Relaxed structures: Fm-3m BaO(100) on F-43m AlP(100)

2 cells of BaO(100) on 2 of AlP(100), with [010] along [001]; the film is strained by −1.0% and −1.0% in the plane and +0.9% along its normal. The learned potential PET-MAD placed the film on the substrate, for up to three pairs of terminations. DFT then relaxed up to 6 Å on each side of the interface, with the rest of the substrate held and the rest of the film rigid, and the same atoms of each slab alone.

The interface (14 Al, 14 Ba, 14 O and 14 P atoms), relaxed in r2SCAN+rVV10:
56
Lattice="3.8633 3.8633 0 -3.8633 3.8633 0 0 0 50.4" pbc="T T F"
P -1.929 3.616 7.143
P 1.932 4.116 7.144
Al -1.928 5.798 7.171
Al -3.862 3.863 8.551
Al 0 3.86 8.554
P 0.017 1.929 9.944
P -0.017 5.794 9.942
Al -1.929 5.796 11.319
Al 1.932 5.794 11.294
P -1.932 3.863 12.671
P 1.932 3.863 12.671
Al 0 0 14.037
Al 0 3.863 14.037
P 0 1.932 15.403
P 0 5.795 15.403
Al -1.932 1.932 16.769
Al 1.932 1.932 16.769
P -1.932 3.863 18.134
P 1.932 3.863 18.134
Al -3.863 3.863 19.508
Al 0 3.865 19.502
P 0.001 1.937 20.87
P 0 5.791 20.876
Al -1.927 1.934 22.245
Al 1.928 1.934 22.245
P -2.124 3.865 23.651
P 2.126 3.865 23.65
Al 0.001 3.893 24.412
O 0.001 3.922 26.191
Ba -1.922 1.97 26.512
Ba 1.926 1.97 26.512
O 0.001 0.343 26.968
O -1.876 5.839 29.342
O 1.882 5.84 29.344
Ba 0.002 0.063 29.412
Ba 0.002 3.903 29.393
O 0.003 0.065 32.167
Ba -1.929 1.996 32.167
Ba 1.934 1.996 32.167
O 0.003 3.928 32.167
Ba 0.003 0.065 34.95
O -1.929 1.996 34.95
O 1.934 1.996 34.95
Ba 0.003 3.928 34.95
O 0.003 0.065 37.733
Ba -1.929 1.996 37.733
Ba 1.934 1.996 37.733
O 0.003 3.928 37.733
Ba 0.006 0.068 40.529
Ba 0.006 3.932 40.529
O -1.934 2.001 40.588
O 1.929 2.001 40.588
O -0.001 0.058 43.134
O -0.001 3.921 43.134
Ba -1.929 1.995 43.283
Ba 1.934 1.995 43.283

The strained slab of Fm-3m BaO(100) alone (14 Ba and 14 O atoms), relaxed in r2SCAN+rVV10:
28
Lattice="3.8633 3.8633 0 -3.8633 3.8633 0 0 0 30.24" pbc="T T F"
Ba -1.93 1.996 6.794
Ba 1.933 1.996 6.794
O 0 0.063 6.939
O 0 3.926 6.939
Ba 0.002 0.065 9.544
O -1.931 1.997 9.459
O 1.933 1.997 9.459
Ba 0.002 3.928 9.544
O 0.003 0.065 12.337
Ba -1.929 1.996 12.337
Ba 1.934 1.996 12.337
O 0.002 3.928 12.337
Ba 0.003 0.065 15.12
O -1.929 1.996 15.12
O 1.934 1.996 15.12
Ba 0.002 3.928 15.12
O 0.003 0.065 17.903
Ba -1.929 1.996 17.903
Ba 1.934 1.996 17.903
O 0.002 3.928 17.903
Ba 0.005 0.068 20.699
Ba 0.005 3.932 20.699
O -1.935 2.001 20.758
O 1.929 2.001 20.758
O -0.001 0.058 23.304
O -0.001 3.921 23.304
Ba -1.929 1.995 23.453
Ba 1.934 1.995 23.453

The interface (14 Al, 14 Ba, 14 O and 14 P atoms), relaxed in r2SCAN+rVV10:
56
Lattice="3.8633 3.8633 0 -3.8633 3.8633 0 0 0 51.2" pbc="T T F"
P -1.93 3.85 6.582
Al -3.37 3.862 8.273
Al -0.495 3.865 8.278
P 0.002 1.931 9.546
P -0.004 5.797 9.548
Al 1.932 1.963 10.929
Al 1.933 5.763 10.924
P -1.931 3.861 12.265
P 1.931 3.864 12.304
Al 0 0 13.646
Al 0 3.863 13.646
P 0 1.932 15.012
P 0 5.795 15.012
Al -1.932 1.932 16.378
Al 1.932 1.932 16.378
P -1.932 3.863 17.743
P 1.932 3.863 17.743
Al 0 0 19.109
Al 0 3.863 19.109
P -0.004 1.931 20.497
P -0.003 5.795 20.461
Al -1.909 5.795 21.847
Al 1.9 5.795 21.851
P -1.938 3.865 23.216
P 1.924 3.861 23.216
Al -0.009 0.651 24.34
Al -0.008 3.211 24.341
P -0.031 1.93 26.257
Ba -1.963 3.861 27.923
Ba 1.898 3.863 27.923
O -0.03 1.929 28.065
O -0.045 5.774 28.208
O -1.978 3.86 30.715
O 1.892 3.862 30.713
Ba -0.041 1.928 30.8
Ba -0.043 5.79 30.752
O -0.047 1.925 33.549
Ba -1.979 3.857 33.549
Ba 1.884 3.857 33.549
O -0.047 5.789 33.549
Ba -0.047 1.925 36.332
O -1.979 3.857 36.332
O 1.884 3.857 36.332
Ba -0.047 5.789 36.332
O -0.047 1.925 39.115
Ba -1.979 3.857 39.115
Ba 1.884 3.857 39.115
O -0.047 5.789 39.115
Ba -0.045 1.929 41.911
Ba -0.044 5.792 41.911
O -1.984 3.861 41.971
O 1.879 3.861 41.971
O -0.051 1.918 44.516
O -0.051 5.782 44.516
Ba -1.979 3.856 44.666
Ba 1.885 3.856 44.666
